Relaxed structures from a DFT study of an adlayer of OH on Si-terminated CoSi2(111)

They can include metastable forms and reference structures, such as a clean host or a free molecule. Learned potentials proposed many of the starting structures, and made any amorphous part.

A slab (Co36H18O18Si72), relaxed in rev-vdW-DF2 with the first 54 atoms held:
144
Lattice="11.3475 0 0 -5.6737 9.8272 0 0 0 27.5" pbc="T T F"
Si 0 2.184 6
Si 3.783 2.184 6
Si 7.565 2.184 6
Si -1.891 5.46 6
Si 1.891 5.46 6
Si 5.674 5.46 6
Si -3.782 8.735 6
Si 0 8.735 6
Si 3.783 8.735 6
Co 1.891 1.092 6.772
Co 5.674 1.092 6.772
Co 9.456 1.092 6.772
Co 0 4.368 6.772
Co 3.783 4.368 6.772
Co 7.565 4.368 6.772
Co -1.891 7.643 6.772
Co 1.891 7.643 6.772
Co 5.674 7.643 6.772
Si 0 0 7.544
Si 3.783 0 7.544
Si 7.565 0 7.544
Si -1.891 3.276 7.544
Si 1.891 3.276 7.544
Si 5.674 3.276 7.544
Si -3.783 6.552 7.544
Si 0 6.552 7.544
Si 3.783 6.552 7.544
Si 1.891 1.092 9.088
Si 5.674 1.092 9.088
Si 9.456 1.092 9.088
Si 0 4.368 9.088
Si 3.783 4.368 9.088
Si 7.565 4.368 9.088
Si -1.891 7.643 9.088
Si 1.891 7.643 9.088
Si 5.674 7.643 9.088
Co 0 0 9.861
Co 3.783 0 9.861
Co 7.565 0 9.861
Co -1.891 3.276 9.861
Co 1.891 3.276 9.861
Co 5.674 3.276 9.861
Co -3.783 6.552 9.861
Co 0 6.552 9.861
Co 3.783 6.552 9.861
Si 0 2.184 10.633
Si 3.783 2.184 10.633
Si 7.565 2.184 10.633
Si -1.891 5.46 10.633
Si 1.891 5.46 10.633
Si 5.674 5.46 10.633
Si -3.782 8.735 10.633
Si 0 8.735 10.633
Si 3.783 8.735 10.633
Si 7.62 0.012 12.18
Si -1.852 3.274 12.174
Si 1.878 3.268 12.183
Si 5.709 3.276 12.171
Si 7.58 6.521 12.189
Si 0.003 6.575 12.18
Si 3.796 6.551 12.197
Si -1.869 9.813 12.173
Si 5.688 9.76 12.187
Co 3.796 2.189 12.916
Co 7.626 2.212 12.922
Co -1.875 5.446 12.945
Co 1.865 5.481 12.947
Co 0.041 8.783 12.928
Co -0.016 2.112 12.954
Co 5.688 5.448 12.964
Co -3.731 8.685 12.954
Co 3.784 8.711 13.024
Si 1.916 1.058 13.678
Si 5.717 1.143 13.655
Si 0 4.301 13.716
Si 3.755 4.39 13.657
Si -1.801 7.623 13.739
Si 5.701 7.634 13.738
Si 9.438 1.064 13.828
Si 7.576 4.376 13.785
Si 1.868 7.656 13.802
Si -0.048 2.089 15.246
Si 3.722 2.137 15.167
Si 7.693 2.248 15.223
Si 1.874 5.46 15.249
Si 0.057 8.996 15.223
Si -1.887 5.354 15.266
Si 5.694 5.529 15.278
Si -3.537 8.645 15.268
Si 3.629 8.741 15.376
Co 1.879 0.966 15.945
Co 5.669 1.309 15.916
Co 3.801 4.354 15.887
Co 0.005 4.247 15.97
Co -1.527 7.484 16.027
Co 5.743 7.69 15.992
Co 9.495 1.069 16.233
Co 7.384 4.353 16.155
Co 1.614 7.649 16.201
Si 1.92 3.224 16.544
Si 3.65 6.539 16.639
Si -3.632 6.557 16.653
Si 3.816 0.485 17.05
Si -1.369 2.99 17.273
O 7.873 0.772 17.568
Si 0.103 6.741 17.572
O 4.468 3.758 17.713
O -1.811 8.701 17.668
Si 10.831 0.191 17.847
O 1.058 0.785 17.807
O 8.631 3.925 17.82
O 0.223 5.094 17.769
O 5.61 8.372 17.912
Si 6.118 3.921 17.985
Si 1.697 9.035 17.993
H 7.531 1.516 18.15
O 2.083 3.258 18.249
H -2.497 4.763 18.292
O 3.869 6.446 18.343
H 3.783 3.854 18.415
O -3.411 6.612 18.355
H 4.962 7.767 18.354
H -1.085 8.78 18.356
H 1.707 0.533 18.505
O 3.6 1.084 18.626
H 3.193 1.984 18.642
H -0.002 4.659 18.624
H -2.89 7.406 18.606
H 1.204 3.058 18.67
H 4.622 5.882 18.702
O -0.583 2.992 18.82
O 6.483 2.536 18.942
O 0.333 9.478 18.937
H 5.799 0.605 19.048
H 6.742 5.778 19.146
O 6.03 5.085 19.21
O -0.265 6.954 19.202
H 3.066 7.679 19.166
O 2.708 8.597 19.259
H -0.804 2.188 19.364
O 10.418 0.486 19.458
H -0.048 7.802 19.635
H 3.947 9.777 19.702
H 6.759 2.801 19.838

A slab (Co36H18O18Si72), relaxed in rev-vdW-DF2 with the first 54 atoms held:
144
Lattice="11.3475 0 0 -5.6737 9.8272 0 0 0 27.5" pbc="T T F"
Si 0 2.184 6
Si 3.783 2.184 6
Si 7.565 2.184 6
Si -1.891 5.46 6
Si 1.891 5.46 6
Si 5.674 5.46 6
Si -3.782 8.735 6
Si 0 8.735 6
Si 3.783 8.735 6
Co 1.891 1.092 6.772
Co 5.674 1.092 6.772
Co 9.456 1.092 6.772
Co 0 4.368 6.772
Co 3.783 4.368 6.772
Co 7.565 4.368 6.772
Co -1.891 7.643 6.772
Co 1.891 7.643 6.772
Co 5.674 7.643 6.772
Si 0 0 7.544
Si 3.783 0 7.544
Si 7.565 0 7.544
Si -1.891 3.276 7.544
Si 1.891 3.276 7.544
Si 5.674 3.276 7.544
Si -3.783 6.552 7.544
Si 0 6.552 7.544
Si 3.783 6.552 7.544
Si 1.891 1.092 9.088
Si 5.674 1.092 9.088
Si 9.456 1.092 9.088
Si 0 4.368 9.088
Si 3.783 4.368 9.088
Si 7.565 4.368 9.088
Si -1.891 7.643 9.088
Si 1.891 7.643 9.088
Si 5.674 7.643 9.088
Co 0 0 9.861
Co 3.783 0 9.861
Co 7.565 0 9.861
Co -1.891 3.276 9.861
Co 1.891 3.276 9.861
Co 5.674 3.276 9.861
Co -3.783 6.552 9.861
Co 0 6.552 9.861
Co 3.783 6.552 9.861
Si 0 2.184 10.633
Si 3.783 2.184 10.633
Si 7.565 2.184 10.633
Si -1.891 5.46 10.633
Si 1.891 5.46 10.633
Si 5.674 5.46 10.633
Si -3.782 8.735 10.633
Si 0 8.735 10.633
Si 3.783 8.735 10.633
Si 7.616 0.018 12.18
Si -1.85 3.279 12.173
Si 1.88 3.263 12.184
Si 5.712 3.271 12.17
Si 3.796 6.545 12.199
Si 7.58 6.521 12.187
Si 0.011 6.576 12.182
Si -1.873 9.811 12.172
Si 5.684 9.755 12.185
Co -0.016 2.103 12.948
Co 3.796 2.186 12.914
Co 7.631 2.22 12.934
Co -1.871 5.458 12.942
Co -3.736 8.685 12.95
Co 0.038 8.785 12.928
Co 5.694 5.437 12.958
Co 1.871 5.472 12.957
Co 3.775 8.71 13.017
Si 1.917 1.058 13.685
Si 5.719 1.145 13.652
Si -0.002 4.292 13.702
Si 3.765 4.385 13.676
Si -1.805 7.633 13.745
Si 5.693 7.625 13.72
Si 9.441 1.06 13.832
Si 7.585 4.387 13.796
Si 1.861 7.65 13.798
Si -0.039 2.071 15.244
Si 3.739 2.147 15.164
Si 7.719 2.27 15.236
Si 0.054 9.005 15.225
Si -1.871 5.383 15.263
Si 1.885 5.439 15.264
Si 5.689 5.507 15.271
Si -3.566 8.655 15.255
Si 3.601 8.731 15.369
Co 5.691 1.328 15.908
Co -0.006 4.227 15.941
Co 3.819 4.329 15.913
Co 1.906 0.98 15.956
Co -1.553 7.508 16.042
Co 5.681 7.659 15.965
Co 9.514 1.051 16.242
Co 7.407 4.388 16.181
Co 1.588 7.635 16.193
Si 1.913 3.216 16.561
Si -3.641 6.595 16.648
Si 3.626 6.547 16.655
Si 3.847 0.524 17.044
Si -1.328 2.957 17.325
O 7.878 0.765 17.552
Si 0.043 6.731 17.555
O 0.037 5.062 17.749
O -1.779 8.76 17.7
Si 10.869 0.148 17.848
O 1.109 0.738 17.817
O 4.445 3.764 17.827
O 8.698 3.947 17.828
O 5.521 8.3 17.849
Si 6.131 3.961 18.006
Si 1.721 9.019 17.985
H 7.547 1.512 18.137
O 1.929 3.389 18.264
H 0.779 4.691 18.301
O 3.703 6.3 18.347
H 3.88 4.293 18.436
H -2.323 4.706 18.359
O -3.612 6.948 18.354
H 6.324 7.994 18.351
H -1.018 8.851 18.359
H -2.871 7.583 18.518
H 1.766 0.737 18.554
O 3.664 1.174 18.607
H 3.679 2.154 18.604
H 1.113 2.968 18.665
H 4.607 6.111 18.715
O 6.523 2.561 18.935
O -0.596 2.862 18.859
O 0.372 9.472 18.953
H 5.85 0.601 19.063
H 3.149 7.664 19.059
O 6.075 5.123 19.23
H 6.798 5.795 19.191
O -0.251 6.952 19.195
O 2.748 8.564 19.219
H -0.814 2.025 19.356
O 10.49 0.371 19.476
H -0.007 7.795 19.622
H 4.014 9.647 19.686
H 6.806 2.811 19.834

A slab (Co36H20O20Si72), relaxed in rev-vdW-DF2 with the first 54 atoms held:
148
Lattice="11.3475 0 0 -5.6737 9.8272 0 0 0 27.5" pbc="T T F"
Si 0 2.184 6
Si 3.783 2.184 6
Si 7.565 2.184 6
Si -1.891 5.46 6
Si 1.891 5.46 6
Si 5.674 5.46 6
Si -3.782 8.735 6
Si 0 8.735 6
Si 3.783 8.735 6
Co 1.891 1.092 6.772
Co 5.674 1.092 6.772
Co 9.456 1.092 6.772
Co 0 4.368 6.772
Co 3.783 4.368 6.772
Co 7.565 4.368 6.772
Co -1.891 7.643 6.772
Co 1.891 7.643 6.772
Co 5.674 7.643 6.772
Si 0 0 7.544
Si 3.783 0 7.544
Si 7.565 0 7.544
Si -1.891 3.276 7.544
Si 1.891 3.276 7.544
Si 5.674 3.276 7.544
Si -3.783 6.552 7.544
Si 0 6.552 7.544
Si 3.783 6.552 7.544
Si 1.891 1.092 9.088
Si 5.674 1.092 9.088
Si 9.456 1.092 9.088
Si 0 4.368 9.088
Si 3.783 4.368 9.088
Si 7.565 4.368 9.088
Si -1.891 7.643 9.088
Si 1.891 7.643 9.088
Si 5.674 7.643 9.088
Co 0 0 9.861
Co 3.783 0 9.861
Co 7.565 0 9.861
Co -1.891 3.276 9.861
Co 1.891 3.276 9.861
Co 5.674 3.276 9.861
Co -3.783 6.552 9.861
Co 0 6.552 9.861
Co 3.783 6.552 9.861
Si 0 2.184 10.633
Si 3.783 2.184 10.633
Si 7.565 2.184 10.633
Si -1.891 5.46 10.633
Si 1.891 5.46 10.633
Si 5.674 5.46 10.633
Si -3.782 8.735 10.633
Si 0 8.735 10.633
Si 3.783 8.735 10.633
Si 0.003 -0.001 12.18
Si 1.912 3.225 12.192
Si 5.688 3.239 12.184
Si -1.882 3.283 12.182
Si 3.827 6.517 12.177
Si -3.754 6.571 12.177
Si 0.055 6.577 12.173
Si -1.876 9.824 12.195
Si 1.895 9.812 12.176
Co 1.923 5.419 12.89
Co -1.85 5.507 12.899
Co 3.79 8.706 12.906
Co 7.563 2.144 12.967
Co -0.01 2.18 12.967
Co 3.802 2.169 13.01
Co 5.742 5.422 12.95
Co 0.014 8.748 13.027
Co -3.788 8.751 12.963
Si 9.466 1.082 13.737
Si 0.016 4.358 13.719
Si 3.819 4.368 13.732
Si 7.65 4.35 13.73
Si 1.894 7.624 13.714
Si 5.691 7.62 13.703
Si 1.853 1.104 13.79
Si -1.89 7.68 13.754
Si 5.656 1.065 13.852
Si 1.937 5.459 15.119
Si -1.829 5.578 15.146
Si 3.811 8.782 15.138
Si 7.522 2.144 15.241
Si 5.833 5.297 15.232
Si -3.822 8.711 15.235
Si -0.06 2.236 15.329
Si 3.771 2.233 15.293
Si 0.029 8.644 15.385
Co 7.81 4.34 16.003
Co 0.061 4.469 15.974
Co 2.09 7.531 15.975
Co 5.496 7.507 15.982
Co 1.793 1.147 16.082
Co 9.354 1.1 16.072
Co 3.856 4.633 16.116
Co -1.944 7.59 16.118
Co 5.501 1.121 16.258
Si 1.972 3.446 16.656
Si 7.465 6.506 16.663
Si 1.851 9.808 16.712
Si -5.415 9.517 16.96
Si 5.172 3.184 17.244
O -1.834 4.079 17.378
O 6.721 3.801 17.601
O 0.46 5.747 17.555
O 2.356 8.496 17.74
O 10.196 0.182 17.841
Si 4.018 0.383 17.811
Si 9.581 2.452 17.849
Si -0.717 6.9 17.868
O 4.764 7.254 17.886
O -2.233 8.612 17.904
O 6.775 0.86 18
O 2.536 1.114 18.069
Si 3.993 5.747 18.086
H 3.925 9.236 18.053
H -1.815 4.717 18.156
H 1.266 5.715 18.176
H -3.232 8.616 18.212
H 7.252 3.349 18.317
O 7.226 6.369 18.338
H 2.494 2.076 18.416
O 1.908 3.462 18.367
H 1.651 8.196 18.396
H 5.495 7.427 18.526
O -4.668 8.965 18.472
H 6.187 0.409 18.669
H 0.983 3.189 18.662
O 4.725 2.804 18.849
H -3.267 6.285 18.835
H 7.784 1.705 18.925
O -0.406 2.525 18.883
O 2.582 6.069 18.979
O 0.178 7.831 18.966
H -4.51 9.764 19.012
O 8.454 2.412 19.113
O -1.668 6.053 19.071
H 5.873 5.439 19.254
O 4.687 0.33 19.413
H 4.75 3.661 19.369
H -0.307 8.563 19.419
O 4.919 5.271 19.454
H 4.795 1.286 19.661
H -0.622 2.1 19.73
H 2.655 5.741 19.891
H -1.203 5.991 19.925

A slab (Co36H20O20Si72), relaxed in rev-vdW-DF2 with the first 54 atoms held:
148
Lattice="11.3475 0 0 -5.6737 9.8272 0 0 0 27.5" pbc="T T F"
Si 0 2.184 6
Si 3.783 2.184 6
Si 7.565 2.184 6
Si -1.891 5.46 6
Si 1.891 5.46 6
Si 5.674 5.46 6
Si -3.782 8.735 6
Si 0 8.735 6
Si 3.783 8.735 6
Co 1.891 1.092 6.772
Co 5.674 1.092 6.772
Co 9.456 1.092 6.772
Co 0 4.368 6.772
Co 3.783 4.368 6.772
Co 7.565 4.368 6.772
Co -1.891 7.643 6.772
Co 1.891 7.643 6.772
Co 5.674 7.643 6.772
Si 0 0 7.544
Si 3.783 0 7.544
Si 7.565 0 7.544
Si -1.891 3.276 7.544
Si 1.891 3.276 7.544
Si 5.674 3.276 7.544
Si -3.783 6.552 7.544
Si 0 6.552 7.544
Si 3.783 6.552 7.544
Si 1.891 1.092 9.088
Si 5.674 1.092 9.088
Si 9.456 1.092 9.088
Si 0 4.368 9.088
Si 3.783 4.368 9.088
Si 7.565 4.368 9.088
Si -1.891 7.643 9.088
Si 1.891 7.643 9.088
Si 5.674 7.643 9.088
Co 0 0 9.861
Co 3.783 0 9.861
Co 7.565 0 9.861
Co -1.891 3.276 9.861
Co 1.891 3.276 9.861
Co 5.674 3.276 9.861
Co -3.783 6.552 9.861
Co 0 6.552 9.861
Co 3.783 6.552 9.861
Si 0 2.184 10.633
Si 3.783 2.184 10.633
Si 7.565 2.184 10.633
Si -1.891 5.46 10.633
Si 1.891 5.46 10.633
Si 5.674 5.46 10.633
Si -3.782 8.735 10.633
Si 0 8.735 10.633
Si 3.783 8.735 10.633
Si 0.007 0.008 12.184
Si 1.932 3.225 12.201
Si 5.708 3.193 12.191
Si -1.864 3.277 12.187
Si 3.847 6.546 12.178
Si -3.751 6.564 12.18
Si 0.053 6.578 12.171
Si -1.93 9.794 12.188
Si 1.894 9.816 12.18
Co 1.943 5.443 12.883
Co 5.763 5.398 12.896
Co -1.843 5.507 12.889
Co 3.801 8.753 12.941
Co 3.816 2.116 13.01
Co 7.603 2.131 12.996
Co 0.005 2.187 12.97
Co -3.844 8.719 12.993
Co -0.015 8.764 12.97
Si 3.825 4.338 13.661
Si 7.678 4.33 13.738
Si 0.038 4.385 13.697
Si 1.874 7.657 13.688
Si 1.856 1.092 13.802
Si 9.501 1.104 13.843
Si 5.626 7.565 13.785
Si -1.898 7.697 13.752
Si 5.714 1.064 13.914
Si 5.82 5.2 15.14
Si 2.001 5.52 15.125
Si -1.825 5.582 15.139
Si 3.783 8.814 15.204
Si 7.61 2.082 15.327
Si 3.812 2.156 15.301
Si -0.007 2.308 15.311
Si -3.929 8.729 15.285
Si -0.001 8.693 15.35
Co 0.119 4.531 15.936
Co 2.009 7.629 15.921
Co 7.772 4.411 16.016
Co 3.884 4.468 15.994
Co 1.781 1.063 16.119
Co 5.147 7.124 16.075
Co -1.995 7.606 16.065
Co 5.569 1.118 16.288
Co 9.578 1.073 16.28
Si 1.978 3.399 16.623
Si 7.351 6.591 16.616
Si -0.014 0.106 17.258
Si 5.204 3.173 17.31
O -1.943 4.136 17.334
O 0.355 5.706 17.545
O 6.696 3.916 17.647
O 5.228 8.297 17.675
Si 8.397 0.037 17.796
Si 4.114 0.429 17.824
Si 3.972 5.777 17.758
Si -0.778 6.908 17.827
O 2.34 8.216 17.757
O 6.866 0.745 17.881
O -2.114 8.624 17.929
O 2.579 1.03 18.028
Si 9.596 2.587 17.954
H 1.273 5.804 18.016
H -1.956 4.812 18.084
H 7.235 3.407 18.35
O 7.242 6.837 18.337
H 5.85 7.913 18.342
H 1.522 8.024 18.343
H 2.425 1.946 18.44
O 1.885 3.381 18.35
H -2.993 8.495 18.356
H 0.901 3.284 18.626
H 6.326 0.573 18.699
O 2.564 5.815 18.723
H -3.302 6.501 18.829
H 5.925 5.897 18.898
O 0.283 0.385 18.962
O -0.453 2.795 19.009
O 4.747 2.958 18.965
H 2.405 4.852 18.95
O -1.776 6.087 19.018
O 0.166 7.777 18.95
O 8.361 2.757 19.141
O 4.97 5.745 19.103
H -0.059 1.88 19.201
H 10.822 0.063 19.426
O 4.784 0.424 19.413
H 4.802 3.829 19.422
H -0.25 8.553 19.39
O 8.863 0.083 19.466
H 4.821 1.376 19.696
H 8.274 1.981 19.727
H -1.285 5.855 19.828
H 3.035 9.058 19.912

A slab (Co36H20O20Si72), relaxed in rev-vdW-DF2 with the first 54 atoms held:
148
Lattice="11.3475 0 0 -5.6737 9.8272 0 0 0 27.5" pbc="T T F"
Si 0 2.184 6
Si 3.783 2.184 6
Si 7.565 2.184 6
Si -1.891 5.46 6
Si 1.891 5.46 6
Si 5.674 5.46 6
Si -3.782 8.735 6
Si 0 8.735 6
Si 3.783 8.735 6
Co 1.891 1.092 6.772
Co 5.674 1.092 6.772
Co 9.456 1.092 6.772
Co 0 4.368 6.772
Co 3.783 4.368 6.772
Co 7.565 4.368 6.772
Co -1.891 7.643 6.772
Co 1.891 7.643 6.772
Co 5.674 7.643 6.772
Si 0 0 7.544
Si 3.783 0 7.544
Si 7.565 0 7.544
Si -1.891 3.276 7.544
Si 1.891 3.276 7.544
Si 5.674 3.276 7.544
Si -3.783 6.552 7.544
Si 0 6.552 7.544
Si 3.783 6.552 7.544
Si 1.891 1.092 9.088
Si 5.674 1.092 9.088
Si 9.456 1.092 9.088
Si 0 4.368 9.088
Si 3.783 4.368 9.088
Si 7.565 4.368 9.088
Si -1.891 7.643 9.088
Si 1.891 7.643 9.088
Si 5.674 7.643 9.088
Co 0 0 9.861
Co 3.783 0 9.861
Co 7.565 0 9.861
Co -1.891 3.276 9.861
Co 1.891 3.276 9.861
Co 5.674 3.276 9.861
Co -3.783 6.552 9.861
Co 0 6.552 9.861
Co 3.783 6.552 9.861
Si 0 2.184 10.633
Si 3.783 2.184 10.633
Si 7.565 2.184 10.633
Si -1.891 5.46 10.633
Si 1.891 5.46 10.633
Si 5.674 5.46 10.633
Si -3.782 8.735 10.633
Si 0 8.735 10.633
Si 3.783 8.735 10.633
Si 3.788 0.003 12.192
Si 1.901 3.241 12.189
Si 5.699 3.242 12.189
Si -1.882 3.27 12.188
Si 0.041 6.549 12.165
Si 3.847 6.528 12.176
Si -3.742 6.563 12.179
Si -5.664 9.823 12.186
Si 1.894 9.814 12.175
Co 1.939 5.438 12.899
Co -1.858 5.484 12.919
Co -3.776 8.742 12.946
Co 3.796 8.718 12.934
Co 7.565 2.131 12.982
Co -0.007 2.172 12.963
Co 3.793 2.183 12.971
Co 5.766 5.422 12.961
Co -0.011 8.732 12.978
Si 1.885 7.656 13.636
Si 0.035 4.354 13.703
Si 3.83 4.374 13.721
Si 5.694 7.63 13.691
Si 1.861 1.098 13.774
Si 5.636 1.053 13.844
Si 9.475 1.086 13.774
Si 7.655 4.315 13.776
Si -1.887 7.652 13.771
Si 5.856 5.26 15.25
Si -1.834 5.525 15.184
Si 1.996 5.482 15.159
Si -3.822 8.702 15.213
Si 3.779 8.816 15.21
Si 7.503 2.043 15.267
Si 3.765 2.245 15.252
Si -0.026 2.267 15.331
Si -0.035 8.693 15.349
Co 0.117 4.489 15.939
Co 5.52 7.531 15.948
Co 1.914 7.651 15.851
Co 1.828 1.137 16.063
Co 9.392 1.18 16.126
Co 7.829 4.263 16.073
Co 3.9 4.552 16.087
Co -1.976 7.566 16.125
Co 5.412 1.104 16.206
Si 1.994 3.438 16.635
Si 7.46 6.462 16.655
Si -5.375 9.534 16.944
Si 2.138 9.568 17.019
Si 5.147 3.11 17.282
O -2.067 4.078 17.586
O 0.314 5.596 17.617
O 6.704 3.659 17.659
Si 3.966 0.393 17.803
O 6.645 0.728 17.754
O 4.754 7.232 17.8
O 10.441 0.44 17.919
Si -0.759 6.866 17.891
O -2.247 8.612 17.871
Si 9.581 2.471 17.966
Si 4 5.721 18
O 2.473 1.101 18.101
H 1.198 5.713 18.089
H -3.243 8.585 18.191
H 7.194 3.096 18.325
O 1.926 3.482 18.344
H -2.013 4.731 18.341
O 7.176 6.281 18.311
H 2.436 2.072 18.429
O -4.66 8.866 18.444
H 4.073 9.596 18.35
H 6.165 0.356 18.544
H 5.469 7.433 18.453
H 0.973 3.312 18.644
O 2.767 9.073 18.585
O 2.561 6.228 18.785
H -3.336 6.287 18.849
H 2.663 8.106 18.758
O 4.66 2.78 18.887
O 0.208 7.808 18.864
O -0.44 2.793 19.004
O -1.752 6.146 19.144
H -4.548 9.624 19.05
O 8.439 2.207 19.199
H 8.096 1.298 19.261
H 5.792 5.404 19.269
H -0.253 8.533 19.343
O 4.687 0.315 19.37
H 4.656 3.643 19.39
O 4.824 5.279 19.433
H 4.799 1.266 19.639
H -0.371 2.106 19.688
H 2.556 5.979 19.727
H -1.28 6.107 19.994

A slab (Co36H20O20Si72), relaxed in rev-vdW-DF2 with the first 54 atoms held:
148
Lattice="11.3475 0 0 -5.6737 9.8272 0 0 0 27.5" pbc="T T F"
Si 0 2.184 6
Si 3.783 2.184 6
Si 7.565 2.184 6
Si -1.891 5.46 6
Si 1.891 5.46 6
Si 5.674 5.46 6
Si -3.782 8.735 6
Si 0 8.735 6
Si 3.783 8.735 6
Co 1.891 1.092 6.772
Co 5.674 1.092 6.772
Co 9.456 1.092 6.772
Co 0 4.368 6.772
Co 3.783 4.368 6.772
Co 7.565 4.368 6.772
Co -1.891 7.643 6.772
Co 1.891 7.643 6.772
Co 5.674 7.643 6.772
Si 0 0 7.544
Si 3.783 0 7.544
Si 7.565 0 7.544
Si -1.891 3.276 7.544
Si 1.891 3.276 7.544
Si 5.674 3.276 7.544
Si -3.783 6.552 7.544
Si 0 6.552 7.544
Si 3.783 6.552 7.544
Si 1.891 1.092 9.088
Si 5.674 1.092 9.088
Si 9.456 1.092 9.088
Si 0 4.368 9.088
Si 3.783 4.368 9.088
Si 7.565 4.368 9.088
Si -1.891 7.643 9.088
Si 1.891 7.643 9.088
Si 5.674 7.643 9.088
Co 0 0 9.861
Co 3.783 0 9.861
Co 7.565 0 9.861
Co -1.891 3.276 9.861
Co 1.891 3.276 9.861
Co 5.674 3.276 9.861
Co -3.783 6.552 9.861
Co 0 6.552 9.861
Co 3.783 6.552 9.861
Si 0 2.184 10.633
Si 3.783 2.184 10.633
Si 7.565 2.184 10.633
Si -1.891 5.46 10.633
Si 1.891 5.46 10.633
Si 5.674 5.46 10.633
Si -3.782 8.735 10.633
Si 0 8.735 10.633
Si 3.783 8.735 10.633
Si 5.71 3.245 12.186
Si -1.882 3.266 12.186
Si 1.915 3.251 12.186
Si -3.751 6.548 12.174
Si 3.835 6.547 12.185
Si 0.027 6.556 12.173
Si -5.668 9.817 12.183
Si -1.883 9.812 12.19
Si 1.888 9.808 12.184
Co 0.007 2.168 12.939
Co -1.877 5.472 12.921
Co 1.925 5.462 12.898
Co -3.785 8.72 12.933
Co 7.573 2.133 12.983
Co 3.814 2.169 12.957
Co 5.751 5.424 12.969
Co -0.013 8.729 12.988
Co 3.793 8.739 12.953
Si 1.881 1.083 13.73
Si 0.027 4.356 13.68
Si 3.804 4.369 13.694
Si 5.683 7.628 13.699
Si 1.879 7.681 13.724
Si 9.484 1.111 13.794
Si 7.636 4.315 13.786
Si -1.878 7.641 13.769
Si 5.655 1.041 13.857
Si 3.797 2.221 15.23
Si -1.849 5.5 15.188
Si 1.902 5.481 15.155
Si -3.808 8.686 15.179
Si 3.782 8.881 15.232
Si 7.503 2.06 15.267
Si 0.032 2.231 15.277
Si 5.817 5.256 15.257
Si 0.008 8.679 15.383
Co 0.026 4.405 15.923
Co 1.883 1.085 16.006
Co 3.842 4.504 16.023
Co 5.48 7.537 15.962
Co 1.985 7.66 15.976
Co 7.836 4.234 16.107
Co -2.002 7.55 16.113
Co 5.474 1.133 16.236
Co 9.426 1.329 16.197
Si 1.947 3.408 16.575
Si 7.434 6.457 16.634
Si -5.252 9.451 16.971
Si 2.256 9.626 17.081
Si 5.06 3.151 17.281
O 6.625 3.576 17.722
O -0.014 5.406 17.707
O 6.671 0.644 17.837
O 10.657 0.573 17.827
Si 3.686 5.798 17.831
O 2.22 6.671 17.78
Si 4.101 0.45 17.892
O -2.348 4.151 17.881
H 0.939 5.613 17.884
Si -0.917 6.849 17.946
O 4.724 7.176 17.855
O -2.106 8.641 17.864
O 2.512 1.039 18.003
Si 9.447 2.581 18.117
H -3.084 8.593 18.2
H 9.958 0.012 18.331
H 2.296 1.963 18.35
O 1.85 3.409 18.307
H 6.711 4.395 18.278
O 7.016 6.136 18.289
H 7.045 1.413 18.358
H 5.553 6.971 18.379
H 1.785 7.184 18.524
H 3.524 8.305 18.547
O -4.562 8.792 18.455
H 0.889 3.311 18.641
H -2.194 4.82 18.602
O 3.003 9.145 18.619
O 4.496 2.959 18.908
H -3.583 6.337 18.91
O 0.207 7.695 18.879
H 3.534 3.162 18.978
O -0.532 2.899 19.114
H -4.452 9.538 19.075
H -0.067 8.578 19.229
O 8.412 1.992 19.342
O -1.943 6.317 19.255
O 4.609 0.312 19.5
O 3.755 5.482 19.467
H 8.564 1.059 19.596
H 4.28 4.697 19.711
H 4.954 1.162 19.832
H -0.416 2.205 19.785
H -1.484 6.408 20.11
